Relaxed structures: NaSrIn3P4

Biaxial strain was applied to NaSrIn3P4 in the (001) plane. Positive strain is tensile. Indices refer to the conventional cell of the ordered crystal (P-43m). The atoms and the rest of the lattice relaxed, so that the only stress is the imposed one.

NaSrIn3P4 (P-43m), +1% biaxial strain in the (001) plane, relaxed in r2SCAN (our DFT code):
{"group": "P-42m", "cell": {"a": 6.356, "c": 6.229}, "sites": [["In", "1d", 0.5, 0.5, 0], ["In", "2f", 0, 0.5, 0.5], ["Na", "1b", 0.5, 0.5, 0.5], ["P", "4n", 0.2621, 0.2621, 0.261], ["Sr", "1a", 0, 0, 0]]}

NaSrIn3P4 (P-43m), +1% biaxial strain in the (001) plane, relaxed in PBE (VASP):
{"group": "P-42m", "cell": {"a": 6.41, "c": 6.282}, "sites": [["In", "1d", 0.5, 0.5, 0], ["In", "2f", 0, 0.5, 0.5], ["Na", "1b", 0.5, 0.5, 0.5], ["P", "4n", 0.2613, 0.2613, 0.2601], ["Sr", "1a", 0, 0, 0]]}

NaSrIn3P4 (P-43m), +2% biaxial strain in the (001) plane, relaxed in r2SCAN (our DFT code):
{"group": "P-42m", "cell": {"a": 6.419, "c": 6.165}, "sites": [["In", "1d", 0.5, 0.5, 0], ["In", "2f", 0, 0.5, 0.5], ["Na", "1b", 0.5, 0.5, 0.5], ["P", "4n", 0.2625, 0.2625, 0.2603], ["Sr", "1a", 0, 0, 0]]}

NaSrIn3P4 (P-43m), +2% biaxial strain in the (001) plane, relaxed in PBE (VASP):
{"group": "P-42m", "cell": {"a": 6.473, "c": 6.219}, "sites": [["In", "1d", 0.5, 0.5, 0], ["In", "2f", 0, 0.5, 0.5], ["Na", "1b", 0.5, 0.5, 0.5], ["P", "4n", 0.2617, 0.2617, 0.2595], ["Sr", "1a", 0, 0, 0]]}

NaSrIn3P4 (P-43m), +3% biaxial strain in the (001) plane, relaxed in r2SCAN (our DFT code):
{"group": "P-42m", "cell": {"a": 6.482, "c": 6.101}, "sites": [["In", "1d", 0.5, 0.5, 0], ["In", "2f", 0, 0.5, 0.5], ["Na", "1b", 0.5, 0.5, 0.5], ["P", "4n", 0.2629, 0.2629, 0.2597], ["Sr", "1a", 0, 0, 0]]}

NaSrIn3P4 (P-43m), +3% biaxial strain in the (001) plane, relaxed in PBE (VASP):
{"group": "P-42m", "cell": {"a": 6.536, "c": 6.159}, "sites": [["In", "1d", 0.5, 0.5, 0], ["In", "2f", 0, 0.5, 0.5], ["Na", "1b", 0.5, 0.5, 0.5], ["P", "4n", 0.2621, 0.2621, 0.2588], ["Sr", "1a", 0, 0, 0]]}

NaSrIn3P4 (P-43m), +3% biaxial strain in the (001) plane, other dimensions held, relaxed in r2SCAN (our DFT code):
{"group": "P-42m", "cell": {"a": 6.482, "c": 6.293}, "sites": [["In", "1d", 0.5, 0.5, 0], ["In", "2f", 0, 0.5, 0.5], ["Na", "1b", 0.5, 0.5, 0.5], ["P", "4n", 0.2628, 0.2628, 0.2611], ["Sr", "1a", 0, 0, 0]]}

NaSrIn3P4 (P-43m), +3% biaxial strain in the (001) plane, other dimensions held, relaxed in PBE (VASP):
{"group": "P-42m", "cell": {"a": 6.536, "c": 6.346}, "sites": [["In", "1d", 0.5, 0.5, 0], ["In", "2f", 0, 0.5, 0.5], ["Na", "1b", 0.5, 0.5, 0.5], ["P", "4n", 0.262, 0.262, 0.2603], ["Sr", "1a", 0, 0, 0]]}
